Relaxed point defects in CuInO2 (R-3m)

Each is one defect in a periodic cell, named by the atoms that it adds and removes. Nearby atoms may have rearranged, and its site needn't be the most stable one. Unless it was free, the lattice is the bulk crystal's, which may come from another functional.

One Cu vacancy (Cu15In16O32, charge -1), loosely relaxed in r2SCAN+rVV10:
63
Lattice="6.5834 -3.8009 -5.7684 0 7.6019 -5.7684 6.5834 3.8009 5.7684" pbc="T T T"
O 6.583 3.802 -9.698
O 6.583 1.882 -7.596
O 4.923 4.759 -7.595
O 8.246 4.761 -7.596
Cu 3.293 1.901 -5.769
Cu 6.582 1.896 -5.773
Cu 9.874 1.902 -5.769
Cu 1.707 4.646 -5.77
Cu 4.935 4.753 -5.772
Cu 8.234 4.754 -5.773
O 4.924 -0.93 -3.953
O 8.244 -0.929 -3.951
O 1.655 4.73 -3.952
O 11.51 4.73 -3.952
O 3.317 7.606 -3.951
O 9.85 7.605 -3.952
O 3.274 1.891 -3.933
O 6.584 1.907 -3.944
O 9.893 1.892 -3.932
O 4.944 4.749 -3.943
O 8.225 4.749 -3.943
O 6.585 7.623 -3.932
In 3.294 -1.9 -2.885
In 6.584 -1.931 -2.947
In 4.938 0.948 -2.886
In 8.23 0.949 -2.884
In 0 3.801 -2.885
In 3.29 3.802 -2.886
In 6.586 3.801 -2.885
In 9.878 3.803 -2.885
In 1.618 6.668 -2.948
In 4.937 6.653 -2.884
In 8.232 6.653 -2.885
In 11.548 6.668 -2.948
In 1.622 0.937 -2.822
In 11.548 0.936 -2.824
In 6.583 9.533 -2.824
O 3.318 -0.002 -1.818
O 6.583 -0.022 -1.837
O 9.851 -0.002 -1.819
O 1.657 2.875 -1.818
O 4.944 2.853 -1.829
O 8.226 2.853 -1.826
O 11.511 2.873 -1.819
O 3.272 5.712 -1.837
O 6.585 5.695 -1.827
O 9.895 5.713 -1.837
O 4.923 8.532 -1.82
O 8.245 8.532 -1.82
Cu 3.414 0 0
Cu 6.584 -0.001 0
Cu 9.756 0 -0.002
Cu 4.934 2.848 0.001
Cu 8.235 2.849 0.004
Cu 1.708 2.958 0
Cu 11.46 2.956 -0.002
Cu 6.584 5.706 0.002
Cu 4.876 8.447 -0.002
O 4.922 2.842 1.823
O 8.246 2.843 1.827
O 6.585 5.72 1.825
In 3.292 1.903 2.883
O 6.586 3.801 3.924

One In vacancy (Cu16In15O32, charge -3), loosely relaxed in r2SCAN+rVV10:
63
Lattice="6.5834 -3.8009 -5.7684 0 7.6019 -5.7684 6.5834 3.8009 5.7684" pbc="T T T"
O 6.583 3.801 -9.723
O 6.583 1.912 -7.636
O 4.946 4.744 -7.635
O 8.219 4.744 -7.634
Cu 4.938 -0.948 -5.768
Cu 6.584 1.744 -5.819
Cu 3.292 1.901 -5.769
Cu 1.652 4.741 -5.768
Cu 4.8 4.829 -5.817
Cu 8.366 4.829 -5.817
O 6.584 1.684 -4.04
O 3.261 1.884 -3.956
O 9.903 1.886 -3.954
O 4.75 4.858 -4.038
O 8.417 4.858 -4.038
O 6.584 7.633 -3.954
O 4.923 -0.952 -3.94
O 8.244 -0.952 -3.94
O 1.636 4.738 -3.94
O 11.529 4.738 -3.941
O 3.297 7.615 -3.942
O 9.868 7.615 -3.942
In 6.583 -1.881 -2.903
In 1.663 0.958 -2.865
In 4.982 1.028 -2.885
In 8.185 1.026 -2.885
In 11.504 0.959 -2.865
In -0.001 3.799 -2.883
In 3.379 3.799 -2.883
In 9.787 3.801 -2.883
In 1.663 6.641 -2.906
In 4.981 6.574 -2.885
In 8.185 6.573 -2.884
In 11.503 6.642 -2.907
In 6.584 9.48 -2.863
O 3.297 -0.013 -1.83
O 6.583 -0.033 -1.814
O 9.869 -0.015 -1.83
O 1.636 2.86 -1.827
O 11.53 2.861 -1.827
O 3.262 5.716 -1.815
O 9.905 5.717 -1.815
O 4.922 8.551 -1.829
O 8.245 8.551 -1.827
O 4.752 2.743 -1.731
O 8.412 2.744 -1.734
O 6.583 5.913 -1.732
Cu 0.001 -0.001 -0.001
Cu 3.295 0 -0.002
Cu 6.584 0 0
Cu 9.87 -0.001 -0.002
Cu 4.808 2.775 0.047
Cu 8.359 2.774 0.045
Cu 1.647 2.853 0
Cu 3.291 5.702 0
Cu 6.584 5.854 0.047
Cu 4.93 8.54 -0.001
O 4.95 2.856 1.866
O 8.218 2.856 1.863
O 6.584 5.689 1.865
In 3.292 1.9 2.882
In 9.873 1.9 2.883
O 6.584 3.799 3.953

One In vacancy (Cu16In15O32, charge -2, atomic moments summing to 1.1 μB), relaxed in r2SCAN+rVV10:
63
Lattice="6.5834 -3.8009 -5.7684 0 7.6019 -5.7684 6.5834 3.8009 5.7684" pbc="T T T"
O 6.583 3.801 -9.723
O 6.582 1.911 -7.637
O 4.946 4.744 -7.635
O 8.218 4.743 -7.636
Cu 4.932 -0.936 -5.768
Cu 8.236 -0.935 -5.768
Cu 6.583 1.745 -5.821
Cu 3.292 1.901 -5.768
Cu 9.875 1.902 -5.768
Cu 1.659 4.727 -5.769
Cu 4.801 4.827 -5.819
Cu 8.366 4.827 -5.821
Cu 0 7.599 -5.768
O 6.584 1.691 -4.046
O 3.261 1.885 -3.955
O 9.905 1.887 -3.955
O 4.756 4.856 -4.044
O 8.413 4.856 -4.046
O 6.584 7.633 -3.957
O 4.922 -0.948 -3.943
O 8.245 -0.947 -3.943
O 1.638 4.734 -3.944
O 11.527 4.734 -3.945
O 3.303 7.616 -3.944
O 9.863 7.615 -3.945
In 6.583 -1.88 -2.909
In 1.663 0.959 -2.859
In 4.982 1.031 -2.887
In 8.185 1.03 -2.887
In 11.503 0.96 -2.859
In 3.382 3.801 -2.883
In 9.784 3.802 -2.882
In 1.665 6.64 -2.911
In 4.981 6.57 -2.884
In 8.186 6.57 -2.883
In 11.501 6.64 -2.912
In 6.584 9.48 -2.857
O 3.303 -0.014 -1.828
O 6.583 -0.032 -1.812
O 9.864 -0.014 -1.828
O 1.638 2.864 -1.825
O 11.528 2.865 -1.824
O 3.262 5.717 -1.812
O 9.905 5.717 -1.812
O 4.92 8.547 -1.827
O 8.246 8.547 -1.826
O 4.756 2.745 -1.724
O 8.407 2.746 -1.726
O 6.583 5.908 -1.727
Cu 3.316 -0.001 -0.002
Cu 6.584 0 0
Cu 9.849 -0.001 -0.003
Cu 8.36 2.774 0.049
Cu 6.583 5.855 0.049
Cu 4.922 8.524 -0.002
Cu 4.806 2.774 0.051
O 4.951 2.857 1.866
O 8.218 2.857 1.864
O 6.584 5.69 1.865
In 3.292 1.901 2.882
In 9.874 1.9 2.882
In 6.583 7.6 2.883
O 6.584 3.799 3.956

One interstitial O atom (Cu16In16O33, charge -2), loosely relaxed in r2SCAN+rVV10:
65
Lattice="6.5834 -3.8009 -5.7684 0 7.6019 -5.7684 6.5834 3.8009 5.7684" pbc="T T T"
O 6.524 3.747 -9.61
In 8.229 2.856 -8.64
In 4.932 2.849 -8.489
O 4.941 4.792 -7.566
O 8.228 4.761 -7.583
O 6.603 1.879 -7.537
Cu 4.995 -0.982 -5.819
Cu 1.64 4.833 -5.819
Cu 8.225 4.759 -5.761
Cu 8.247 -0.823 -5.727
Cu 6.714 1.823 -5.714
Cu 9.708 1.764 -5.73
Cu 4.935 4.979 -5.742
Cu 11.542 4.982 -5.739
Cu 3.379 7.528 -5.702
Cu 6.382 7.473 -5.737
Cu 10.099 7.508 -5.727
Cu 13.093 7.512 -5.716
O 4.978 -0.97 -4.005
O 1.638 4.819 -4.007
O 8.237 -0.856 -3.85
O 6.625 1.901 -3.888
O 9.83 1.89 -3.902
O 4.963 4.799 -3.905
O 8.227 4.75 -3.931
O 11.505 4.8 -3.904
O 6.558 7.549 -3.905
O 9.905 7.561 -3.898
O 3.21 1.839 -3.848
O 3.349 7.561 -3.833
In 3.282 3.813 -2.968
In 6.595 -1.906 -2.922
In 4.937 0.933 -2.919
In 6.586 3.805 -2.864
In 9.876 3.801 -2.887
In 8.232 6.644 -2.862
In 8.23 0.958 -2.711
In 4.94 6.65 -2.72
In 1.64 0.958 -2.363
O 11.521 2.85 -1.869
O 4.929 2.851 -1.869
O 8.228 8.551 -1.867
O 3.485 -0.128 -1.807
O 6.547 -0.023 -1.791
O 9.916 -0.011 -1.779
O 1.653 3.12 -1.832
O 3.267 5.669 -1.783
O 4.947 8.59 -1.794
O 8.24 2.902 -1.746
O 6.622 5.675 -1.738
O 9.839 5.666 -1.743
O 1.617 1.008 -0.225
Cu 4.869 2.819 -0.052
Cu 8.268 3.079 0.09
Cu 6.739 5.574 0.099
Cu 9.709 5.554 0.094
O 4.891 2.829 1.761
O 8.238 2.945 1.914
O 6.661 5.647 1.927
In 6.573 1.896 2.81
In 9.889 1.9 2.834
In 4.938 4.732 2.845
In 6.592 7.616 2.825
In 3.288 1.9 2.87
O 6.385 3.655 3.948

One interstitial O atom (Cu16In16O33, charge -1, atomic moments summing to 1 μB), loosely relaxed in r2SCAN+rVV10:
65
Lattice="6.5834 -3.8009 -5.7684 0 7.6019 -5.7684 6.5834 3.8009 5.7684" pbc="T T T"
O 6.511 3.768 -9.641
In 9.873 5.705 -8.631
In 4.939 2.85 -8.497
O 6.617 1.885 -7.552
O 8.226 4.746 -7.574
O 4.937 4.788 -7.544
Cu 8.219 4.742 -5.751
Cu 8.28 -0.912 -5.713
Cu 6.721 1.835 -5.728
Cu 9.731 1.813 -5.731
Cu 4.949 4.898 -5.72
Cu 11.531 4.902 -5.721
Cu 6.425 7.513 -5.737
Cu 10.012 7.536 -5.72
Cu 13.049 7.56 -5.741
O 4.975 -0.978 -3.99
O 1.643 4.799 -3.992
O 3.209 1.851 -3.867
O 6.633 1.906 -3.901
O 9.826 1.903 -3.905
O 4.958 4.794 -3.895
O 8.231 4.754 -3.921
O 11.515 4.792 -3.894
O 3.359 7.585 -3.857
O 6.552 7.56 -3.91
O 9.906 7.574 -3.893
O 8.24 -0.886 -3.847
In 4.945 0.943 -2.95
In 3.308 -1.889 -2.913
In 6.593 -1.903 -2.889
In 0.019 3.805 -2.91
In 3.281 3.806 -2.933
In 6.59 3.805 -2.853
In 9.878 3.803 -2.868
In 1.647 6.663 -2.899
In 8.23 6.655 -2.868
In 8.23 0.954 -2.743
In 4.937 6.651 -2.73
In 1.641 0.943 -2.443
O 4.934 2.846 -1.866
O 11.524 2.845 -1.857
O 8.224 8.563 -1.859
O 3.494 -0.086 -1.809
O 6.55 -0.009 -1.791
O 9.909 0 -1.775
O 1.66 3.045 -1.808
O 3.26 5.681 -1.789
O 6.623 5.689 -1.752
O 9.843 5.684 -1.759
O 4.953 8.588 -1.777
O 8.239 2.893 -1.748
O 1.61 0.839 -0.211
Cu 3.378 0.03 0.045
Cu 4.877 2.813 -0.048
Cu 11.556 2.816 -0.036
Cu 8.212 8.598 -0.038
Cu 8.261 3.049 0.088
Cu 6.754 5.625 0.082
Cu 9.725 5.608 0.075
O 4.891 2.824 1.769
O 8.236 2.948 1.918
O 6.666 5.655 1.91
In 6.569 1.902 2.819
In 4.926 4.745 2.817
O 6.371 3.691 3.943

One interstitial Cu atom (Cu17In16O32, charge +1), relaxed in r2SCAN+rVV10:
65
Lattice="6.5834 -3.8009 -5.7684 0 7.6019 -5.7684 6.5834 3.8009 5.7684" pbc="T T T"
O 6.577 3.795 -9.717
In 4.92 2.841 -8.574
In 8.229 2.818 -8.603
In 6.557 5.717 -8.607
In 9.902 5.717 -8.602
O 6.585 1.882 -7.58
O 8.229 4.75 -7.614
O 4.925 4.761 -7.58
Cu 8.236 -0.622 -5.777
Cu 6.658 1.843 -5.756
Cu 9.802 1.841 -5.757
Cu 4.918 4.845 -5.756
Cu 8.229 4.752 -5.78
Cu 11.545 4.845 -5.755
Cu 3.595 7.432 -5.78
Cu 12.87 7.428 -5.782
Cu 6.479 7.581 -5.759
Cu 9.979 7.583 -5.757
O 4.959 -0.964 -3.97
O 1.646 4.775 -3.965
O 8.228 4.752 -3.957
O 8.231 -0.941 -3.945
O 3.248 1.875 -3.918
O 6.617 1.893 -3.934
O 9.843 1.893 -3.935
O 4.946 4.784 -3.934
O 11.516 4.783 -3.933
O 3.298 7.598 -3.947
O 6.557 7.58 -3.936
O 9.901 7.582 -3.935
In 4.941 0.955 -2.937
In 3.3 3.8 -2.933
In 6.589 3.804 -2.884
In 9.87 3.805 -2.886
In 8.231 6.646 -2.889
In 1.647 0.95 -2.756
In 8.23 0.968 -2.804
In 4.954 6.642 -2.805
O 4.932 2.845 -1.854
O 11.526 2.846 -1.855
O 8.229 8.556 -1.852
O 3.362 -0.04 -1.826
O 6.565 0.007 -1.814
O 9.896 0.009 -1.812
O 1.649 2.928 -1.823
O 8.231 2.878 -1.796
O 3.289 5.682 -1.813
O 6.61 5.689 -1.799
O 9.85 5.687 -1.8
O 4.953 8.563 -1.811
Cu 4.905 2.831 -0.027
Cu 11.55 2.833 -0.028
Cu 8.23 2.974 0.03
Cu 6.692 5.643 0.028
Cu 9.767 5.642 0.026
Cu 8.228 8.58 -0.024
Cu 1.649 0.931 0.583
O 4.914 2.836 1.8
O 8.231 2.899 1.855
O 6.628 5.678 1.853
In 6.587 1.894 2.835
In 9.873 1.893 2.838
In 4.935 4.757 2.832
In 6.577 7.601 2.839
O 6.515 3.76 3.941

One interstitial In atom (Cu16In17O32, charge +3), loosely relaxed in r2SCAN+rVV10:
65
Lattice="6.5834 -3.8009 -5.7684 0 7.6019 -5.7684 6.5834 3.8009 5.7684" pbc="T T T"
O 6.605 3.812 -9.699
In 8.229 2.804 -8.55
In 4.915 2.837 -8.522
In 6.543 5.722 -8.532
In 9.915 5.724 -8.534
O 8.23 4.747 -7.587
O 6.587 1.878 -7.543
O 4.914 4.765 -7.537
Cu 4.941 -0.953 -5.759
Cu 1.646 4.751 -5.759
Cu 8.229 4.756 -5.758
Cu 12.728 7.308 -5.755
Cu 3.706 7.352 -5.754
Cu 8.242 -0.323 -5.745
Cu 6.669 1.833 -5.726
Cu 9.806 1.83 -5.73
Cu 4.918 4.866 -5.723
Cu 11.537 4.861 -5.723
Cu 9.989 7.547 -5.721
Cu 6.472 7.555 -5.725
O 4.957 -0.963 -3.929
O 8.23 -0.978 -3.927
O 3.292 1.896 -3.924
O 6.624 1.877 -3.911
O 9.84 1.875 -3.915
O 1.646 4.762 -3.93
O 4.935 4.801 -3.911
O 8.23 4.75 -3.944
O 11.527 4.798 -3.911
O 3.269 7.617 -3.929
O 6.543 7.576 -3.911
O 9.918 7.576 -3.906
In 4.948 0.961 -2.901
In 11.513 0.959 -2.898
In 3.307 3.799 -2.899
In 6.591 3.804 -2.873
In 9.871 3.803 -2.876
In 13.154 3.799 -2.895
In 8.23 6.64 -2.869
In 6.593 9.484 -2.905
In 9.868 9.486 -2.903
In 8.232 0.978 -2.755
In 4.963 6.641 -2.757
O 3.309 -0.015 -1.797
O 6.564 0.011 -1.773
O 9.899 0.01 -1.769
O 4.933 2.847 -1.819
O 11.526 2.846 -1.818
O 1.649 2.868 -1.777
O 8.232 2.886 -1.794
O 3.293 5.68 -1.778
O 6.611 5.68 -1.787
O 9.848 5.676 -1.789
O 4.961 8.567 -1.77
O 8.23 8.554 -1.817
Cu 4.933 2.848 0.01
Cu 8.229 2.921 0.019
Cu 6.659 5.635 0.028
Cu 9.804 5.635 0.025
In 1.619 1.031 0.26
O 4.92 2.838 1.839
O 8.231 2.853 1.838
O 6.585 5.697 1.848
In 8.232 4.749 2.806
O 6.57 3.781 3.974

One interstitial In atom (Cu16In17O32, charge +1), relaxed in r2SCAN+rVV10:
65
Lattice="6.5834 -3.8009 -5.7684 0 7.6019 -5.7684 6.5834 3.8009 5.7684" pbc="T T T"
O 6.542 3.776 -9.7
In 8.228 2.828 -8.609
In 6.564 5.711 -8.616
In 9.896 5.713 -8.608
In 4.926 2.846 -8.538
O 6.598 1.88 -7.554
O 4.928 4.776 -7.552
O 8.229 4.751 -7.604
Cu 8.229 4.754 -5.777
Cu 3.89 7.258 -5.769
Cu 12.574 7.258 -5.773
Cu 8.236 -0.335 -5.745
Cu 6.687 1.826 -5.735
Cu 9.774 1.824 -5.738
Cu 4.933 4.872 -5.733
Cu 11.533 4.87 -5.734
Cu 6.48 7.554 -5.742
Cu 9.98 7.56 -5.738
O 4.961 -0.964 -3.968
O 1.646 4.778 -3.965
O 8.229 4.754 -3.958
O 8.232 -0.902 -3.91
O 3.276 1.897 -3.946
O 6.621 1.888 -3.918
O 9.838 1.887 -3.921
O 4.944 4.788 -3.918
O 11.517 4.787 -3.918
O 3.329 7.582 -3.928
O 6.552 7.582 -3.925
O 9.907 7.584 -3.921
In 4.943 0.954 -2.927
In 3.295 3.806 -2.918
In 6.59 3.805 -2.887
In 9.87 3.804 -2.891
In 8.23 6.652 -2.895
In 8.23 0.966 -2.762
In 4.95 6.647 -2.77
O 3.359 -0.034 -1.827
O 6.552 -0.001 -1.791
O 9.908 0.002 -1.788
O 4.935 2.85 -1.848
O 11.523 2.85 -1.849
O 1.648 2.933 -1.815
O 8.232 2.886 -1.803
O 3.278 5.681 -1.788
O 6.614 5.69 -1.811
O 9.845 5.688 -1.812
O 4.952 8.577 -1.785
O 8.229 8.557 -1.846
Cu 4.92 2.839 -0.022
Cu 11.535 2.841 -0.022
Cu 8.234 2.946 0.014
Cu 6.664 5.667 0.006
Cu 9.794 5.666 0.004
Cu 8.228 8.562 -0.019
In 1.653 0.893 0.146
O 4.911 2.835 1.801
O 8.231 2.87 1.831
O 6.598 5.7 1.824
In 6.582 1.896 2.845
In 4.932 4.754 2.841
In 9.878 1.897 2.852
In 8.229 4.758 2.872
In 6.582 7.608 2.853
O 6.514 3.764 3.939

One interstitial In atom (Cu16In17O32, charge +2, atomic moments summing to 0.9 μB), relaxed in r2SCAN+rVV10:
65
Lattice="6.5834 -3.8009 -5.7684 0 7.6019 -5.7684 6.5834 3.8009 5.7684" pbc="T T T"
O 6.57 3.792 -9.685
In 8.231 2.817 -8.572
In 6.553 5.716 -8.554
In 9.907 5.717 -8.556
In 4.921 2.839 -8.521
O 8.231 4.748 -7.584
O 6.595 1.878 -7.54
O 4.92 4.769 -7.536
Cu 4.938 -0.952 -5.764
Cu 1.647 4.748 -5.765
Cu 8.23 4.751 -5.757
Cu 3.746 7.312 -5.75
Cu 12.688 7.282 -5.754
Cu 8.23 -0.284 -5.746
Cu 6.672 1.838 -5.722
Cu 9.795 1.834 -5.725
Cu 4.923 4.871 -5.72
Cu 11.536 4.865 -5.72
Cu 9.988 7.548 -5.72
Cu 6.472 7.552 -5.724
O 4.962 -0.965 -3.937
O 8.23 -0.94 -3.914
O 3.285 1.893 -3.921
O 6.622 1.883 -3.907
O 9.841 1.882 -3.909
O 1.647 4.769 -3.937
O 4.941 4.792 -3.906
O 8.23 4.75 -3.939
O 11.522 4.791 -3.905
O 3.307 7.594 -3.913
O 6.549 7.574 -3.908
O 9.913 7.575 -3.905
In 4.946 0.955 -2.901
In 3.303 3.8 -2.9
In 6.591 3.805 -2.868
In 9.871 3.804 -2.87
In 8.23 6.643 -2.868
In 6.588 9.486 -2.906
In 8.232 0.971 -2.75
In 4.957 6.641 -2.755
O 3.335 -0.03 -1.805
O 6.56 0.006 -1.773
O 9.903 0.005 -1.769
O 4.935 2.847 -1.823
O 11.525 2.847 -1.823
O 1.648 2.896 -1.79
O 8.232 2.883 -1.789
O 3.284 5.678 -1.773
O 6.612 5.684 -1.786
O 9.849 5.682 -1.788
O 4.958 8.57 -1.768
O 8.231 8.554 -1.825
Cu 4.936 2.848 0.004
Cu 8.228 2.924 0.027
Cu 6.652 5.65 0.03
Cu 9.809 5.653 0.028
In 1.623 1.028 0.221
O 4.916 2.836 1.832
O 8.231 2.855 1.845
O 6.593 5.694 1.85
In 8.232 4.746 2.848
In 9.875 1.887 2.864
In 4.931 4.756 2.869
In 6.575 7.602 2.87
O 6.543 3.768 3.963

O in place of one Cu atom (Cu15In16O33, charge -1), loosely relaxed in r2SCAN+rVV10:
64
Lattice="6.5834 -3.8009 -5.7684 0 7.6019 -5.7684 6.5834 3.8009 5.7684" pbc="T T T"
O 6.592 3.818 -9.69
In 6.581 0.02 -8.665
O 6.582 1.89 -7.59
O 4.911 4.761 -7.608
O 8.257 4.768 -7.597
Cu 8.267 -0.861 -5.777
Cu 4.892 -0.847 -5.768
Cu 3.31 1.911 -5.776
Cu 6.58 1.894 -5.765
Cu 9.874 1.904 -5.77
Cu 4.891 4.717 -5.789
Cu 8.254 4.742 -5.777
Cu 3.329 7.577 -5.798
Cu 9.818 7.573 -5.8
O 8.258 -0.937 -3.955
O 1.657 4.735 -3.96
O 4.941 4.701 -3.956
O 11.512 4.738 -3.972
O 3.301 7.594 -3.985
O 9.858 7.593 -3.986
O 4.911 -0.935 -3.949
O 3.296 1.896 -3.937
O 6.582 1.897 -3.93
O 9.881 1.9 -3.931
O 8.219 4.713 -3.945
O 6.583 7.564 -3.944
In 11.56 6.671 -2.968
In 6.587 -1.933 -2.941
In 4.938 0.941 -2.869
In 8.232 0.941 -2.882
In 3.289 3.8 -2.875
In 6.581 3.779 -2.858
In 9.88 3.808 -2.881
In 4.913 6.599 -2.923
In 8.25 6.612 -2.906
In 1.613 6.671 -2.948
In 3.309 9.488 -2.898
In 9.861 9.484 -2.903
In 1.649 0.974 -2.845
In 11.527 0.98 -2.816
In 6.579 9.401 -2.782
O 3.288 -0.016 -1.845
O 6.586 -0.026 -1.836
O 9.871 -0.009 -1.846
O 4.94 2.841 -1.781
O 8.229 2.842 -1.789
O 1.658 2.9 -1.83
O 11.503 2.917 -1.821
O 3.259 5.697 -1.839
O 6.582 5.68 -1.832
O 9.911 5.708 -1.844
O 4.86 8.416 -1.847
O 8.297 8.446 -1.836
O 6.423 10.554 -1.048
Cu 6.586 -0.002 -0.004
Cu 6.583 5.702 0.001
Cu 4.876 8.468 -0.025
Cu 8.292 8.455 -0.012
Cu 5.008 2.887 0.06
Cu 8.152 2.868 0.052
O 6.584 5.706 1.831
O 5.013 2.875 1.905
O 8.147 2.863 1.901
O 6.598 4.378 4.282

O in place of one In atom (Cu16In15O33, charge -1, atomic moments summing to 2 μB), loosely relaxed in r2SCAN+rVV10:
64
Lattice="6.5834 -3.8009 -5.7684 0 7.6019 -5.7684 6.5834 3.8009 5.7684" pbc="T T T"
O 6.58 3.793 -9.781
In 6.583 -0.007 -8.555
In 3.299 5.682 -8.607
In 9.862 5.688 -8.605
O 6.583 1.934 -7.653
O 4.956 4.692 -7.634
O 8.207 4.693 -7.637
Cu 6.581 1.885 -5.83
Cu 4.924 4.685 -5.809
Cu 8.246 4.681 -5.813
O 6.583 1.734 -4.064
O 4.91 -0.997 -3.959
O 8.253 -0.991 -3.958
O 3.254 1.877 -4.03
O 9.911 1.877 -4.032
O 1.627 4.689 -3.966
O 11.54 4.689 -3.965
O 4.839 4.771 -4.028
O 8.333 4.765 -4.031
O 6.583 7.601 -3.984
O 3.266 7.655 -4.007
O 9.898 7.65 -4.005
In 4.901 6.588 -3.066
In 8.261 6.579 -3.069
In 4.983 0.991 -2.968
In 8.183 0.995 -2.965
In 1.647 6.624 -2.976
In 11.516 6.621 -2.973
In 6.582 -1.908 -2.919
In 3.388 3.766 -2.899
In 9.784 3.763 -2.899
In 6.583 9.464 -2.872
O 3.295 -0.017 -1.869
O 6.583 -0.046 -1.853
O 9.871 -0.011 -1.868
O 3.28 5.72 -1.89
O 9.882 5.718 -1.888
O 1.66 2.828 -1.835
O 11.508 2.824 -1.835
O 6.579 6.012 -1.753
O 4.939 8.465 -1.85
O 8.222 8.456 -1.849
O 4.685 2.634 -1.738
O 8.475 2.644 -1.737
O 6.526 4.703 -1.073
Cu 3.343 0.17 -0.058
Cu 9.828 0.168 -0.057
Cu 3.29 5.765 -0.071
Cu 9.87 5.762 -0.07
Cu 6.584 0.014 -0.04
Cu 4.721 2.647 0.033
Cu 8.438 2.651 0.036
Cu 1.721 2.76 -0.013
Cu 11.449 2.753 -0.014
Cu 4.984 8.398 -0.02
Cu 8.183 8.388 -0.019
Cu 6.596 6.258 0.101
O 4.936 2.806 1.844
O 8.229 2.806 1.847
O 6.587 5.733 1.856
In 4.916 4.746 2.838
In 8.253 4.745 2.844
O 6.582 3.793 3.895
Cu 6.582 3.859 5.71

O in place of one In atom (Cu16In15O33, charge -3), loosely relaxed in r2SCAN+rVV10:
64
Lattice="6.5834 -3.8009 -5.7684 0 7.6019 -5.7684 6.5834 3.8009 5.7684" pbc="T T T"
O 6.604 3.815 -9.713
In 9.897 5.716 -8.626
O 6.608 1.927 -7.687
O 4.97 4.761 -7.686
O 8.234 4.755 -7.64
Cu 6.657 1.696 -5.889
Cu 4.795 4.919 -5.886
Cu 4.955 -0.884 -5.81
Cu 8.254 -0.853 -5.793
Cu 1.713 4.731 -5.809
Cu 8.369 4.832 -5.825
Cu 3.384 7.574 -5.795
O 6.655 1.583 -4.126
O 4.694 4.976 -4.124
O 4.948 -0.955 -3.992
O 8.283 -0.947 -3.952
O 3.287 1.9 -3.956
O 9.937 1.89 -3.958
O 1.645 4.765 -3.991
O 11.521 4.759 -3.957
O 8.399 4.851 -4.046
O 9.88 7.598 -3.956
O 3.318 7.651 -3.953
O 6.603 7.662 -3.96
In 5.017 1.013 -2.973
In 3.386 3.839 -2.97
In 6.609 -1.859 -2.93
In 8.212 1.033 -2.886
In 9.791 3.813 -2.903
In 4.997 6.6 -2.887
In 8.196 6.574 -2.903
In 1.693 6.655 -2.932
In 11.518 6.651 -2.906
In 1.699 0.981 -2.83
In 11.534 0.998 -2.813
In 6.632 9.491 -2.813
O 5.331 3.072 -2.225
O 3.34 -0.057 -1.869
O 1.619 2.921 -1.866
O 11.544 2.912 -1.858
O 8.293 8.541 -1.858
O 6.579 -0.007 -1.827
O 9.875 0.008 -1.821
O 3.283 5.701 -1.827
O 9.914 5.724 -1.82
O 4.942 8.55 -1.823
O 8.44 2.747 -1.739
O 6.595 5.943 -1.737
O 4.168 2.409 -1.385
Cu 0.044 0.028 0.022
Cu 6.581 0.001 -0.008
Cu 9.872 -0.002 -0.005
Cu 8.363 2.796 0.038
Cu 3.291 5.701 -0.007
Cu 9.866 5.697 -0.006
Cu 6.596 5.849 0.041
Cu 4.931 8.548 -0.006
Cu 4.634 2.676 0.281
O 8.224 2.882 1.856
O 6.607 5.683 1.859
O 5.026 2.902 1.997
In 9.896 1.901 2.819
In 6.593 7.622 2.821
O 6.633 3.83 3.987

O in place of one In atom (Cu16In15O33, charge -2, atomic moments summing to 1 μB), loosely relaxed in r2SCAN+rVV10:
64
Lattice="6.5834 -3.8009 -5.7684 0 7.6019 -5.7684 6.5834 3.8009 5.7684" pbc="T T T"
O 6.579 3.795 -9.775
In 6.584 -0.011 -8.554
In 3.294 5.683 -8.63
In 9.868 5.687 -8.63
O 6.582 1.931 -7.655
O 4.949 4.697 -7.646
O 8.213 4.697 -7.648
Cu 6.581 1.852 -5.834
Cu 4.867 4.711 -5.826
Cu 8.305 4.711 -5.828
O 6.584 1.692 -4.067
O 4.914 -0.995 -3.951
O 8.247 -0.992 -3.951
O 3.248 1.881 -4.026
O 9.917 1.88 -4.027
O 1.62 4.691 -3.966
O 11.546 4.693 -3.963
O 4.793 4.793 -4.043
O 8.383 4.79 -4.046
O 3.254 7.645 -4.006
O 6.582 7.596 -3.979
O 9.909 7.642 -4.003
In 4.894 6.598 -3.066
In 8.269 6.592 -3.069
In 4.976 0.99 -2.958
In 8.19 0.993 -2.954
In 1.645 6.621 -2.972
In 11.517 6.621 -2.968
In 6.581 -1.904 -2.912
In 3.382 3.765 -2.884
In 9.79 3.763 -2.887
In 6.582 9.463 -2.873
O 3.281 -0.03 -1.878
O 9.883 -0.027 -1.877
O 3.276 5.724 -1.884
O 9.885 5.72 -1.882
O 6.582 -0.046 -1.848
O 1.649 2.822 -1.83
O 11.518 2.821 -1.831
O 6.579 6.028 -1.76
O 4.936 8.472 -1.848
O 8.224 8.463 -1.849
O 4.668 2.625 -1.736
O 8.495 2.634 -1.737
O 6.522 4.718 -1.09
Cu 3.294 0.128 -0.064
Cu 9.877 0.122 -0.062
Cu 3.295 5.766 -0.066
Cu 9.868 5.767 -0.064
Cu 6.583 0.018 -0.035
Cu 1.706 2.746 -0.006
Cu 4.756 2.654 0.043
Cu 8.41 2.654 0.043
Cu 11.459 2.746 -0.006
Cu 4.984 8.418 -0.019
Cu 8.191 8.399 -0.021
Cu 6.595 6.256 0.096
O 6.586 5.732 1.849
O 4.95 2.811 1.853
O 8.216 2.809 1.854
In 4.916 4.746 2.841
In 8.25 4.746 2.843
O 6.583 3.796 3.898
Cu 6.581 3.87 5.714
